Relaxed structures from a DFT study of an adatom of O on free-standing monolayer GeSe (puckered)

They can include metastable forms and reference structures, such as a clean host or a free molecule. Learned potentials proposed many of the starting structures, and made any amorphous part.

A slab (Ge50OSe50, charge +2), relaxed in r2SCAN+rVV10:
101
Lattice="18.8253 0 0 0 23.1651 0 0 0 19" pbc="T T F"
Se 5.669 21.581 7.41
Ge 3.765 18.347 7.538
Ge 3.798 13.764 7.749
Ge 14.985 18.396 7.654
Ge 18.774 18.392 7.651
Ge 7.483 18.533 7.705
Ge 11.258 18.506 7.714
Ge 0.02 22.918 7.719
Ge 11.427 0.113 7.812
Ge 7.681 0.214 7.779
Ge 0.005 13.806 7.772
Ge 7.558 13.753 7.755
Ge 11.24 13.794 7.765
Ge 15.007 13.821 7.774
Se 1.892 16.679 7.78
Se 5.703 16.731 7.84
Se 13.058 16.699 7.835
Se 16.896 16.666 7.801
Se 1.925 21.216 7.754
Se 16.887 21.241 7.774
Se 9.486 21.581 7.825
Ge 15.11 23.071 7.791
Ge 7.538 9.098 7.908
Ge 11.266 9.071 7.888
Ge 3.836 9.23 7.933
Ge 15.043 9.205 7.892
Se 13.204 21.443 7.928
Se 9.412 2.905 8.039
Se 17.072 2.862 8.015
Se 13.273 2.953 8.017
Ge 11.32 4.666 7.954
Ge 15.155 4.672 8.002
Ge 0.027 9.277 7.954
Se 5.678 12.047 7.955
Se 9.413 12.023 7.956
Se 1.897 12.072 7.971
Se 13.125 12.089 7.962
Se 16.923 12.112 7.969
Se 9.322 16.857 7.952
Ge 0.257 4.473 8.072
Ge 7.391 4.518 8.076
Se 9.389 7.326 8.125
Se 13.209 7.397 8.084
Se 16.962 7.53 8.143
Se 1.926 7.558 8.142
Ge 3.662 23.105 8.066
Se 5.642 7.418 8.165
Se 5.503 2.725 8.314
Ge 3.575 4.458 8.373
Se 1.798 2.8 9.131
Ge 5.466 20.773 9.631
Se 3.811 19.068 10.034
Ge 17.204 1.637 10.072
Se 14.995 18.948 10.112
Se 18.78 18.94 10.122
Se 0.076 0.006 10.218
Se 3.793 14.436 10.197
Se 7.532 14.408 10.215
Se 0.012 14.478 10.218
Se 11.223 14.468 10.221
Se 15.001 14.467 10.216
Se 11.228 19.133 10.172
Se 7.397 19.456 10.223
Ge 1.778 20.687 10.204
Se 7.702 0.463 10.292
Se 11.422 0.61 10.301
Se 11.294 9.748 10.318
Se 7.557 9.796 10.343
Se 15.031 9.866 10.334
Ge 5.677 16.131 10.329
Ge 1.911 16.166 10.268
Ge 13.112 16.198 10.317
Ge 16.9 16.185 10.29
Ge 16.906 20.698 10.262
Ge 9.505 21.03 10.282
Se 15.12 0.52 10.368
Se 11.328 5.09 10.438
Se 0.025 5.545 10.406
Se 3.799 9.865 10.381
Se 18.818 9.899 10.392
Ge 9.438 11.503 10.433
Ge 13.111 11.546 10.436
Ge 5.713 11.56 10.446
Ge 16.907 11.618 10.448
Ge 9.358 16.16 10.413
Ge 13.207 20.724 10.37
Ge 9.512 2.308 10.484
Ge 13.264 2.392 10.461
Se 7.507 5.083 10.524
Se 15.122 5.177 10.454
Ge 1.909 11.608 10.463
Ge 9.41 6.806 10.599
Ge 13.188 6.867 10.56
Ge 16.811 7.103 10.612
Ge 2.007 7.186 10.628
Se 4.329 22.706 10.562
Ge 5.659 1.867 10.658
Se 3.805 5.355 10.696
Ge 5.751 6.98 10.653
O 17.695 2.757 11.324
Ge 0.603 3.254 11.59

A slab (Ge50OSe50, charge +2), relaxed in r2SCAN+rVV10:
101
Lattice="18.8253 0 0 0 23.1651 0 0 0 19" pbc="T T F"
Ge 0.007 9.148 7.739
Ge 0.007 13.836 7.669
Ge 15.052 13.819 7.664
Ge 3.811 13.856 7.694
Ge 7.569 13.87 7.705
Ge 11.318 13.851 7.699
Ge 15.043 9.148 7.758
Ge 3.789 9.163 7.755
Ge 7.547 9.177 7.778
Ge 11.28 9.154 7.779
Se 1.91 12.125 7.765
Se 5.693 12.118 7.782
Se 9.445 12.116 7.776
Se 13.172 12.081 7.759
Se 16.943 12.093 7.752
Se 1.955 16.677 7.786
Ge 0.081 18.387 7.771
Se 1.899 7.426 7.947
Se 16.938 7.42 7.946
Se 5.718 16.797 7.896
Se 16.912 16.777 7.887
Ge 3.811 18.516 7.915
Se 16.939 21.343 7.936
Ge 11.251 4.502 8.036
Se 5.668 7.446 7.956
Se 9.403 7.43 7.984
Se 13.163 7.421 7.96
Se 9.47 16.89 8.025
Ge 7.563 18.597 7.979
Ge 15.073 18.571 7.993
Ge 15.077 0.043 8.128
Ge 7.478 4.455 8.076
Ge 3.766 4.574 8.093
Ge 15.062 4.603 8.077
Ge 0.013 4.701 8.103
Se 13.195 16.896 8.064
Ge 11.318 18.66 8.051
Ge 11.257 0.058 8.216
Se 13.19 2.827 8.186
Se 17.003 2.97 8.241
Se 9.36 21.488 8.23
Se 13.175 21.484 8.184
Ge 7.429 0.036 8.299
Se 9.376 2.739 8.282
Se 5.568 2.757 8.322
Se 1.836 2.944 8.25
Se 5.541 21.474 8.311
Ge 3.619 0.042 8.38
Se 1.782 21.421 8.434
Ge 18.659 23.044 9.053
Ge 17.133 20.383 10.115
Se 0.012 9.844 10.184
Se 3.781 9.848 10.203
Se 11.299 9.841 10.231
Se 15.065 9.834 10.209
Se 7.547 9.856 10.23
Ge 1.897 11.58 10.234
Ge 5.667 11.585 10.249
Ge 9.427 11.586 10.244
Ge 13.181 11.567 10.229
Ge 16.95 11.569 10.222
Se 15.062 14.343 10.163
Se 0.015 14.377 10.161
Se 3.81 14.4 10.189
Se 7.573 14.399 10.198
Se 11.32 14.378 10.206
Ge 1.918 16.099 10.233
Ge 16.94 16.072 10.333
Ge 5.691 16.151 10.331
Se 0.081 18.742 10.316
Ge 9.447 16.125 10.433
Se 3.799 18.842 10.415
Se 15.175 0.616 10.539
Se 7.517 5.226 10.483
Se 11.285 5.211 10.457
Se 3.783 5.322 10.52
Se 15.038 5.287 10.511
Ge 9.408 6.945 10.477
Ge 5.688 7.018 10.46
Ge 13.129 6.987 10.462
Ge 1.927 7.068 10.466
Ge 16.889 7.053 10.463
Ge 13.204 16.071 10.459
Se 7.541 19.042 10.475
Se 11.346 19.168 10.528
Se 18.82 5.347 10.565
Se 15.134 19.129 10.554
Ge 13.188 20.98 10.645
Se 11.312 0.528 10.682
Ge 13.264 2.269 10.675
Ge 5.582 20.675 10.719
Ge 9.383 20.835 10.682
Se 7.456 0.523 10.762
Se 3.552 0.6 10.797
O 0.03 1.816 10.771
Ge 9.38 2.245 10.784
Ge 5.509 2.253 10.836
Ge 1.67 2.647 10.837
Ge 17.21 2.624 10.815
Ge 1.882 20.583 10.802
Se 18.038 22.123 11.336

A slab (Ge50OSe50, charge +2, net moment 2 μB), relaxed in r2SCAN+rVV10:
101
Lattice="18.8253 0 0 0 23.1651 0 0 0 19" pbc="T T F"
Ge 0.038 13.855 7.746
Ge 11.312 18.392 7.707
Ge 15.057 18.404 7.707
Se 1.955 21.215 7.726
Se 16.883 21.203 7.747
Ge 0.039 22.884 7.655
Ge 7.563 9.206 7.828
Ge 11.281 9.173 7.796
Ge 15.022 9.245 7.796
Ge 3.85 9.313 7.846
Se 13.179 12.186 7.85
Ge 3.795 13.858 7.763
Ge 7.55 13.892 7.79
Ge 11.29 13.925 7.815
Ge 15.078 13.9 7.781
Se 13.176 16.623 7.756
Se 9.415 16.697 7.82
Se 16.979 16.714 7.787
Ge 0.029 18.492 7.778
Ge 3.831 18.517 7.805
Ge 7.557 18.505 7.8
Se 5.709 21.379 7.789
Ge 15.06 23.005 7.756
Ge 11.334 23.145 7.839
Se 13.193 2.918 7.925
Se 17 2.871 7.876
Ge 0.17 4.522 7.88
Ge 11.231 4.609 7.885
Ge 15.074 4.65 7.88
Se 1.941 7.614 7.945
Ge 0.016 9.322 7.852
Se 1.916 12.106 7.881
Se 5.682 12.136 7.877
Se 16.96 12.14 7.857
Se 9.429 12.161 7.866
Se 1.934 16.79 7.866
Se 5.688 16.759 7.886
Se 9.479 21.402 7.903
Se 13.18 21.362 7.941
Ge 7.587 23.129 7.862
Se 9.356 2.845 7.999
Ge 7.394 4.519 7.976
Se 9.411 7.436 7.998
Se 5.668 7.505 7.998
Se 13.178 7.453 7.974
Se 16.946 7.563 7.979
Ge 3.783 23.097 7.965
Se 5.532 2.767 8.229
Ge 3.609 4.468 8.175
Se 1.75 2.841 8.83
Ge 17.138 1.662 9.953
Se 0.027 0.06 10.145
Se 0.033 5.56 10.244
Se 11.312 9.859 10.236
Se 15.044 9.891 10.248
Se 3.789 14.448 10.229
Se 0.034 14.454 10.209
Se 15.089 14.461 10.249
Ge 13.199 16.198 10.248
Se 11.324 18.942 10.193
Se 15.058 18.909 10.181
Se 18.822 19.031 10.248
Ge 1.905 20.769 10.202
Se 15.063 0.548 10.312
Se 11.366 0.587 10.309
Se 15.092 5.195 10.328
Se 0.005 9.885 10.311
Se 3.81 9.885 10.317
Se 7.572 9.869 10.28
Ge 9.448 11.604 10.332
Ge 13.159 11.622 10.316
Ge 16.931 11.626 10.333
Se 7.546 14.45 10.266
Se 11.303 14.464 10.287
Ge 1.915 16.188 10.33
Ge 9.412 16.206 10.307
Ge 16.98 16.198 10.268
Se 3.819 19.114 10.277
Se 7.571 19.063 10.252
Ge 16.931 20.748 10.254
Ge 5.644 20.939 10.274
Se 3.817 0.14 10.423
Se 7.609 0.384 10.36
Ge 13.177 2.389 10.382
Se 11.295 5.125 10.359
Se 7.516 5.179 10.414
Ge 13.165 6.887 10.448
Ge 16.813 7.106 10.447
Ge 2 7.209 10.426
Ge 1.91 11.619 10.366
Ge 5.709 11.618 10.355
Ge 5.669 16.188 10.352
Ge 13.205 20.629 10.388
Ge 9.469 20.726 10.36
Ge 9.4 2.229 10.456
Se 3.794 5.385 10.513
Ge 9.414 6.882 10.474
Ge 5.729 7.027 10.485
Ge 5.568 1.928 10.649
O 17.673 2.829 11.148
Ge 0.629 3.19 11.345

A slab (Ge50OSe50), relaxed in r2SCAN+rVV10:
101
Lattice="18.8253 0 0 0 23.1651 0 0 0 19" pbc="T T F"
Ge 0.014 13.839 7.801
Ge 11.268 13.836 7.808
Ge 15.045 13.831 7.803
Ge 3.785 13.86 7.824
Ge 7.552 13.858 7.829
Ge 15.044 18.403 7.754
Ge 7.558 18.529 7.85
Ge 11.315 18.451 7.798
Ge 18.819 18.471 7.814
Ge 0.089 22.948 7.754
Ge 11.262 9.145 7.912
Ge 7.508 9.161 7.927
Ge 15.019 9.23 7.89
Ge 0.01 9.283 7.913
Ge 3.82 9.26 7.915
Se 13.153 12.111 7.949
Se 16.948 12.113 7.948
Se 13.164 16.679 7.891
Se 16.944 16.705 7.895
Se 1.908 16.783 7.935
Se 9.429 16.76 7.935
Ge 3.81 18.515 7.853
Se 1.941 21.255 7.903
Ge 15.055 23.105 7.912
Ge 11.31 0.03 7.953
Se 16.974 2.922 7.992
Ge 11.205 4.631 8.006
Ge 15.035 4.672 8
Se 1.906 12.12 7.975
Se 5.669 12.141 7.979
Se 9.401 12.097 7.976
Se 5.686 16.779 7.965
Se 16.898 21.34 7.95
Se 5.689 21.403 7.997
Se 9.472 21.447 8.031
Se 13.19 21.441 8.05
Ge 7.547 23.153 7.967
Se 13.164 2.939 8.076
Ge 7.388 4.544 8.089
Ge 0.101 4.659 8.063
Se 9.38 7.424 8.121
Se 13.176 7.442 8.101
Se 5.625 7.46 8.147
Se 1.917 7.576 8.061
Se 16.933 7.557 8.08
Ge 3.774 23.148 8.07
Se 9.348 2.876 8.159
Ge 3.615 4.498 8.243
Se 5.531 2.806 8.321
Se 1.704 2.876 8.711
Ge 17.07 1.756 10.072
Se 0.013 14.45 10.249
Se 15.036 18.947 10.218
Se 18.82 0.139 10.267
Se 11.289 9.819 10.335
Se 15.035 9.885 10.325
Se 11.283 14.436 10.259
Se 15.057 14.418 10.254
Se 3.78 14.473 10.273
Se 7.55 14.462 10.281
Se 11.327 19.019 10.267
Se 18.799 19.006 10.275
Se 3.798 19.073 10.315
Se 7.568 19.088 10.296
Se 7.569 0.444 10.447
Se 11.34 0.603 10.418
Se 15.106 5.191 10.435
Se 7.529 9.848 10.356
Se -0.002 9.883 10.359
Se 3.788 9.897 10.36
Ge 1.895 11.614 10.449
Ge 5.678 11.61 10.449
Ge 9.417 11.558 10.441
Ge 13.141 11.588 10.417
Ge 16.926 11.609 10.42
Ge 13.173 16.145 10.361
Ge 1.89 16.191 10.387
Ge 5.674 16.195 10.415
Ge 9.427 16.19 10.396
Ge 16.937 16.156 10.36
Ge 1.895 20.747 10.365
Ge 16.9 20.683 10.418
Se 3.738 0.279 10.516
Se 15.028 0.607 10.467
Ge 13.116 2.43 10.525
Se 7.491 5.179 10.526
Se 11.282 5.168 10.468
Se 0.016 5.495 10.454
Ge 1.926 7.146 10.549
Ge 13.205 20.689 10.471
Ge 9.45 20.772 10.467
Ge 5.645 20.883 10.457
Ge 9.361 2.246 10.602
Se 3.732 5.312 10.608
Ge 9.375 6.897 10.593
Ge 13.182 6.893 10.569
Ge 5.653 6.971 10.633
Ge 16.881 7.084 10.551
Ge 5.516 2.001 10.738
Ge 0.875 2.464 11.226
O 17.84 2.797 11.246

A slab (Ge50OSe50), relaxed in r2SCAN+rVV10:
101
Lattice="18.8253 0 0 0 23.1651 0 0 0 19" pbc="T T F"
Ge 0.001 9.215 7.638
Ge 3.77 9.216 7.639
Ge 7.53 9.229 7.642
Ge 11.29 9.216 7.638
Ge 15.059 9.215 7.638
Ge 0.006 13.843 7.643
Ge 15.054 13.844 7.644
Ge 0.007 18.453 7.648
Ge 3.775 4.588 7.651
Ge 7.53 4.562 7.66
Ge 11.285 4.588 7.651
Ge 15.068 4.584 7.664
Ge 18.817 4.584 7.663
Ge 3.771 13.856 7.654
Ge 7.53 13.871 7.661
Ge 11.289 13.857 7.654
Ge 3.757 18.521 7.712
Ge 7.53 18.526 7.712
Ge 11.303 18.522 7.713
Ge 15.053 18.454 7.651
Ge 3.761 23.122 7.705
Ge 7.53 23.116 7.697
Ge 11.298 23.122 7.705
Ge 0.017 0.006 7.751
Ge 15.042 0.005 7.751
Se 5.644 2.842 7.812
Se 9.416 2.841 7.812
Se 1.888 2.87 7.786
Se 13.172 2.87 7.787
Se 16.942 2.855 7.844
Se 1.885 7.491 7.778
Se 5.655 7.495 7.776
Se 9.405 7.495 7.775
Se 13.174 7.491 7.777
Se 16.943 7.491 7.779
Se 1.893 12.122 7.775
Se 5.654 12.137 7.788
Se 9.406 12.137 7.787
Se 13.167 12.123 7.776
Se 16.942 12.122 7.77
Se 16.942 16.729 7.774
Se 1.89 16.756 7.805
Se 5.641 16.799 7.83
Se 9.42 16.798 7.83
Se 13.17 16.757 7.805
Se 5.643 21.388 7.836
Se 9.417 21.388 7.836
Se 16.943 21.432 7.842
Se 1.864 21.406 7.856
Se 13.195 21.405 7.857
Se 7.53 0.543 10.148
Se 0.005 5.187 10.115
Se 3.771 5.188 10.102
Se 7.53 5.178 10.107
Se 11.289 5.188 10.102
Se 15.055 5.187 10.115
Se 0.002 9.809 10.093
Se 3.771 9.808 10.096
Se 7.53 9.811 10.1
Se 11.29 9.808 10.095
Se 15.058 9.809 10.093
Se 0.002 14.415 10.103
Se 3.77 14.433 10.114
Se 11.29 14.433 10.115
Se 15.057 14.416 10.104
Se 7.53 14.456 10.119
Se 0.023 19 10.137
Se 15.038 19.001 10.14
Ge 16.944 20.539 10.118
Se 3.754 0.55 10.151
Se 11.306 0.549 10.151
Se 0.022 0.576 10.184
Se 15.039 0.575 10.184
Ge 1.888 6.913 10.237
Ge 5.652 6.91 10.233
Ge 9.408 6.91 10.232
Ge 13.172 6.913 10.237
Ge 16.943 6.91 10.239
Ge 1.887 11.532 10.231
Ge 5.649 11.535 10.242
Ge 9.411 11.535 10.242
Ge 13.173 11.532 10.232
Ge 16.942 11.532 10.227
Ge 16.943 16.136 10.237
Se 3.743 19.098 10.171
Se 7.53 19.089 10.169
Se 11.318 19.098 10.171
Ge 1.875 2.308 10.253
Ge 5.641 2.269 10.273
Ge 9.419 2.269 10.272
Ge 13.185 2.307 10.254
Ge 16.943 2.278 10.314
Ge 1.884 16.14 10.257
Ge 13.176 16.142 10.257
Ge 5.644 16.176 10.275
Ge 9.416 16.176 10.275
Ge 1.856 20.834 10.311
Ge 5.641 20.82 10.295
Ge 9.419 20.82 10.295
Ge 13.205 20.834 10.312
O 16.946 21.628 11.362

A slab (Ge50OSe50), relaxed in r2SCAN+rVV10:
101
Lattice="18.8253 0 0 0 23.1651 0 0 0 19" pbc="T T F"
Ge 0.109 18.337 7.734
Se 16.895 21.094 7.73
Ge 11.275 4.56 7.839
Ge 0.049 4.737 7.806
Ge 15.075 4.666 7.814
Ge 11.282 9.225 7.839
Ge 0.03 9.274 7.806
Ge 3.824 9.265 7.842
Ge 15.039 9.257 7.807
Ge 0.017 13.854 7.811
Ge 15.048 13.853 7.817
Ge 15.15 23.003 7.781
Se 13.212 2.887 7.916
Ge 7.514 4.525 7.914
Ge 3.799 4.608 7.882
Se 16.95 7.556 7.915
Ge 7.566 9.236 7.866
Se 1.924 12.15 7.94
Se 16.943 12.13 7.929
Ge 3.835 13.864 7.857
Ge 7.571 13.886 7.88
Ge 11.298 13.892 7.897
Se 1.978 16.63 7.907
Se 16.931 16.749 7.922
Ge 3.792 18.501 7.925
Ge 15.046 18.51 7.903
Ge 11.277 23.16 7.935
Se 1.871 2.957 8.012
Se 17.015 3.019 7.98
Se 5.684 7.517 7.988
Se 9.421 7.485 7.994
Se 13.171 7.509 7.953
Se 1.927 7.557 7.957
Se 5.713 12.135 7.997
Se 9.439 12.149 8.006
Se 13.159 12.14 7.964
Se 5.698 16.797 8.022
Ge 7.551 18.571 7.978
Ge 11.317 18.564 7.987
Se 13.173 21.412 8.038
Ge 7.444 23.151 8.027
Ge 3.631 0.027 8.14
Se 5.615 2.827 8.127
Se 9.407 2.807 8.062
Se 13.158 16.784 8.107
Se 9.438 16.85 8.114
Se 9.38 21.444 8.109
Se 5.548 21.446 8.205
Se 1.718 21.565 8.415
Ge 18.525 0.07 9.076
Ge 17.097 20.36 9.953
Se 15.242 0.642 10.169
Se 0.085 18.793 10.241
O 0.051 1.64 10.334
Se 7.547 5.192 10.348
Se 11.325 5.163 10.288
Se 0.008 5.319 10.286
Se 3.782 5.264 10.332
Se 15.072 5.252 10.275
Se 0.018 9.845 10.264
Se 7.564 9.81 10.326
Se 11.309 9.819 10.298
Se 15.063 9.828 10.267
Se 3.795 9.851 10.3
Se 0.008 14.413 10.27
Se 3.818 14.414 10.321
Se 15.069 14.402 10.282
Se 7.563 14.462 10.34
Se 11.371 0.576 10.376
Ge 13.323 2.298 10.359
Ge 9.447 6.894 10.45
Ge 13.164 6.935 10.412
Ge 1.929 7.019 10.424
Ge 5.692 6.956 10.45
Ge 16.918 7.017 10.379
Ge 13.18 11.549 10.42
Ge 1.905 11.573 10.4
Ge 16.946 11.558 10.39
Se 11.299 14.423 10.375
Ge 1.924 16.118 10.371
Ge 16.946 16.129 10.391
Se 3.776 18.95 10.388
Se 7.54 19.117 10.442
Se 15.106 19.101 10.441
Se 11.351 19.189 10.439
Se 7.497 0.576 10.475
Se 3.603 0.704 10.549
Ge 9.432 2.275 10.53
Ge 1.702 2.603 10.528
Ge 17.181 2.567 10.477
Ge 9.436 11.544 10.459
Ge 5.696 11.554 10.453
Ge 13.192 16.122 10.524
Ge 5.674 16.189 10.474
Ge 9.436 16.179 10.545
Ge 13.202 20.963 10.498
Ge 5.585 2.329 10.609
Ge 5.578 20.759 10.62
Ge 9.405 20.882 10.562
Ge 1.839 20.683 10.74
Se 17.907 22.07 11.27

A slab (Ge50OSe50, charge +1, net moment 1 μB), relaxed in r2SCAN+rVV10:
101
Lattice="18.8253 0 0 0 23.1651 0 0 0 19" pbc="T T F"
Ge 0.018 9.223 7.712
Ge 3.808 9.219 7.741
Ge 11.278 9.185 7.742
Ge 15.036 9.209 7.715
Ge 0.006 13.844 7.689
Ge 15.043 13.838 7.688
Ge 3.815 13.859 7.729
Ge 7.561 13.875 7.746
Ge 0.091 18.365 7.717
Ge 7.554 9.206 7.763
Se 1.911 12.134 7.795
Se 5.695 12.122 7.834
Se 9.436 12.134 7.836
Se 13.157 12.116 7.806
Se 16.936 12.11 7.78
Ge 11.3 13.878 7.754
Se 1.959 16.647 7.804
Se 16.886 21.143 7.78
Ge 7.505 4.493 7.933
Ge 11.263 4.534 7.867
Ge 3.79 4.58 7.909
Ge 15.068 4.626 7.858
Ge 0.037 4.699 7.853
Se 1.913 7.502 7.883
Se 5.675 7.48 7.915
Se 9.409 7.453 7.922
Se 13.167 7.462 7.885
Se 16.942 7.5 7.852
Se 5.691 16.796 7.925
Se 16.917 16.768 7.854
Ge 3.785 18.508 7.886
Ge 15.046 18.54 7.91
Ge 7.541 18.578 7.945
Ge 15.121 23.037 7.87
Ge 11.267 0.002 8.017
Se 13.198 2.857 7.972
Se 17.007 2.972 8.033
Se 13.159 16.816 8.024
Se 9.431 16.854 8.024
Ge 11.302 18.587 7.975
Ge 7.437 -0.002 8.11
Se 9.397 2.774 8.104
Se 1.867 2.925 8.068
Se 9.367 21.447 8.134
Se 13.16 21.41 8.072
Ge 3.624 0.037 8.223
Se 5.604 2.793 8.163
Se 5.539 21.452 8.224
Se 1.718 21.554 8.442
Ge 18.533 0.051 9.133
Ge 17.095 20.345 9.988
Se 0.009 9.839 10.167
Se 3.782 9.844 10.197
Se 7.553 9.831 10.219
Se 11.301 9.82 10.199
Se 15.058 9.826 10.174
Ge 16.942 11.561 10.245
Se 0.002 14.386 10.164
Se 3.803 14.392 10.21
Se 7.554 14.418 10.225
Se 11.298 14.393 10.248
Se 15.058 14.368 10.17
Se 0.077 18.759 10.246
Se 15.222 0.627 10.27
Se 11.308 5.184 10.306
Se 3.779 5.283 10.349
Se 15.062 5.257 10.306
Se 18.823 5.319 10.324
Ge 16.91 7.027 10.337
Ge 1.895 11.573 10.259
Ge 5.676 11.567 10.295
Ge 9.432 11.561 10.295
Ge 13.174 11.554 10.268
Ge 1.912 16.099 10.258
Ge 16.935 16.095 10.311
O 0.046 1.628 10.403
Ge 13.303 2.29 10.432
Se 7.536 5.205 10.356
Ge 9.43 6.919 10.397
Ge 1.919 7.032 10.369
Ge 5.687 6.979 10.396
Ge 13.154 6.955 10.364
Ge 9.427 16.14 10.445
Ge 13.188 16.093 10.431
Ge 5.669 16.157 10.367
Se 3.771 18.899 10.366
Se 7.528 19.069 10.427
Se 11.334 19.146 10.445
Se 11.355 0.557 10.464
Ge 17.179 2.554 10.541
Se 15.104 19.078 10.462
Ge 13.181 20.93 10.534
Se 7.485 0.56 10.563
Se 3.594 0.685 10.636
Ge 9.42 2.267 10.589
Ge 1.697 2.591 10.595
Ge 5.569 20.711 10.634
Ge 9.388 20.839 10.586
Ge 5.574 2.319 10.663
Ge 1.841 20.634 10.762
Se 17.92 22.046 11.312

A slab (Ge50OSe50), relaxed in HSE06:
101
Lattice="18.9911 0 0 0 23.0254 0 0 0 19" pbc="T T F"
Ge 15.178 18.283 7.727
Ge 0.015 13.758 7.779
Ge 3.82 13.782 7.803
Ge 7.614 13.783 7.803
Ge 11.367 13.761 7.781
Ge 15.178 13.751 7.776
Se 13.284 16.553 7.839
Se 17.097 16.588 7.849
Ge 11.417 18.326 7.767
Ge 3.844 18.416 7.843
Ge 7.63 18.421 7.833
Ge 18.989 18.362 7.799
Ge 0.083 22.805 7.751
Ge 7.571 9.112 7.912
Ge 11.352 9.098 7.888
Ge 0.013 9.241 7.907
Ge 3.849 9.213 7.909
Ge 15.153 9.186 7.878
Se 1.924 12.038 7.935
Se 9.48 12.022 7.927
Se 13.27 12.029 7.899
Se 17.099 12.028 7.903
Se 5.717 12.059 7.936
Se 9.514 16.636 7.883
Se 1.928 16.675 7.896
Se 5.735 16.677 7.924
Se 1.952 21.114 7.882
Se 17.045 21.193 7.925
Ge 15.188 22.963 7.899
Ge 11.413 0.044 7.952
Se 17.125 2.904 8.014
Ge 11.296 4.619 8.01
Ge 15.165 4.671 8.012
Se 1.932 7.526 8.046
Se 5.747 21.255 7.969
Se 9.564 21.314 8.007
Se 13.306 21.306 8.03
Ge 7.621 23.015 7.969
Se 9.423 2.855 8.147
Se 13.282 2.933 8.061
Ge 7.437 4.516 8.104
Ge 0.108 4.644 8.091
Se 5.674 7.413 8.125
Se 9.458 7.368 8.093
Se 13.284 7.395 8.063
Se 17.084 7.512 8.06
Ge 3.82 22.997 8.086
Se 5.566 2.771 8.346
Ge 3.634 4.472 8.281
Se 1.705 2.859 8.758
Ge 17.213 1.723 10.074
Se 11.382 14.335 10.235
Se 15.191 14.316 10.229
Se 0.014 14.352 10.228
Se 15.168 18.801 10.195
Se 11.432 18.87 10.239
Se 18.966 0.117 10.264
Se 7.597 9.794 10.339
Se 11.384 9.767 10.309
Se 15.164 9.827 10.312
Se 3.816 14.379 10.252
Se 7.615 14.369 10.256
Ge 13.289 16.047 10.312
Ge 1.907 16.097 10.347
Ge 9.51 16.097 10.346
Ge 17.087 16.06 10.315
Se 3.83 18.946 10.309
Se 7.648 18.945 10.279
Se 18.961 18.865 10.263
Ge 1.911 20.614 10.344
Se 11.446 0.606 10.416
Se 15.218 5.199 10.443
Se 3.822 9.842 10.352
Se 18.989 9.831 10.352
Ge 9.499 11.51 10.394
Ge 13.253 11.536 10.368
Ge 1.914 11.564 10.411
Ge 5.73 11.557 10.409
Ge 17.071 11.557 10.377
Ge 5.726 16.105 10.374
Ge 13.32 20.539 10.445
Ge 17.049 20.543 10.391
Ge 9.538 20.628 10.439
Ge 5.693 20.765 10.433
Se 3.805 0.196 10.539
Se 7.651 0.408 10.453
Se 15.165 0.59 10.451
Ge 13.234 2.438 10.507
Se 11.378 5.137 10.471
Se 7.555 5.158 10.533
Se 0.015 5.481 10.476
Ge 13.281 6.888 10.536
Ge 1.938 7.14 10.539
Ge 17.031 7.079 10.534
Ge 9.446 2.238 10.588
Se 3.766 5.314 10.631
Ge 9.454 6.871 10.568
Ge 5.705 6.962 10.614
Ge 5.579 1.947 10.754
Ge 0.826 2.478 11.271
O 17.966 2.75 11.273

A slab (Ge50OSe50), relaxed in HSE06:
101
Lattice="18.9911 0 0 0 23.0254 0 0 0 19" pbc="T T F"
Ge 7.597 4.531 7.627
Ge 3.81 4.559 7.618
Ge 11.383 4.559 7.618
Ge 15.199 4.56 7.633
Ge 18.985 4.56 7.632
Ge 0.002 9.163 7.593
Ge 3.804 9.165 7.592
Ge 7.597 9.177 7.593
Ge 11.389 9.165 7.592
Ge 15.191 9.163 7.593
Ge 0.006 13.77 7.611
Ge 3.804 13.785 7.618
Ge 7.596 13.8 7.623
Ge 11.389 13.785 7.618
Ge 15.187 13.77 7.611
Ge 0.005 18.351 7.633
Ge 15.188 18.351 7.633
Se 1.905 2.842 7.744
Se 13.288 2.842 7.744
Se 1.904 7.437 7.715
Se 5.706 7.442 7.71
Se 9.487 7.442 7.71
Se 13.289 7.437 7.715
Se 17.092 7.436 7.718
Se 1.911 12.046 7.715
Se 13.282 12.047 7.715
Se 17.092 12.045 7.71
Se 5.704 12.063 7.726
Se 9.488 12.064 7.726
Se 17.092 16.621 7.736
Ge 3.789 18.427 7.7
Ge 7.596 18.435 7.7
Ge 11.403 18.427 7.7
Ge 3.793 22.991 7.695
Ge 7.596 22.981 7.685
Ge 11.4 22.991 7.695
Ge 0.015 0.017 7.752
Ge 15.178 0.017 7.752
Se 5.695 2.809 7.772
Se 9.498 2.809 7.772
Se 17.092 2.831 7.802
Se 1.905 16.656 7.772
Se 5.69 16.703 7.791
Se 9.503 16.703 7.792
Se 13.287 16.656 7.771
Se 1.878 21.274 7.834
Se 5.691 21.252 7.808
Se 9.502 21.252 7.808
Se 13.315 21.274 7.835
Se 17.092 21.298 7.874
Se 0.003 9.741 10.048
Se 3.806 9.741 10.048
Se 11.387 9.741 10.048
Se 15.19 9.741 10.048
Se 3.787 0.545 10.14
Se 7.596 0.532 10.136
Se 11.406 0.545 10.14
Se 7.597 5.147 10.07
Se 0.007 5.157 10.082
Se 3.807 5.158 10.066
Se 11.386 5.158 10.066
Se 15.186 5.157 10.082
Se 7.596 9.745 10.051
Se 0.004 14.311 10.074
Se 3.805 14.335 10.082
Se 11.388 14.335 10.082
Se 15.189 14.311 10.074
Se 7.596 14.361 10.084
Se 0.018 18.874 10.124
Se 15.175 18.875 10.125
Ge 17.092 20.4 10.138
Se 0.028 0.592 10.178
Se 15.165 0.592 10.178
Ge 1.897 2.317 10.217
Ge 5.693 2.264 10.237
Ge 9.5 2.264 10.237
Ge 13.297 2.317 10.218
Ge 1.908 6.885 10.177
Ge 5.704 6.882 10.17
Ge 9.489 6.882 10.171
Ge 13.285 6.885 10.177
Ge 17.092 6.882 10.18
Ge 1.905 11.467 10.17
Ge 5.7 11.471 10.179
Ge 9.493 11.471 10.179
Ge 13.288 11.467 10.17
Ge 17.092 11.467 10.167
Ge 1.901 16.04 10.22
Ge 13.291 16.04 10.22
Ge 17.092 16.034 10.196
Ge 5.694 16.083 10.233
Ge 9.499 16.083 10.233
Se 3.775 18.976 10.16
Se 7.596 18.971 10.16
Se 11.418 18.976 10.16
Ge 17.092 2.293 10.277
Ge 1.873 20.713 10.289
Ge 5.69 20.704 10.267
Ge 9.503 20.704 10.267
Ge 13.32 20.713 10.289
O 17.093 21.449 11.408
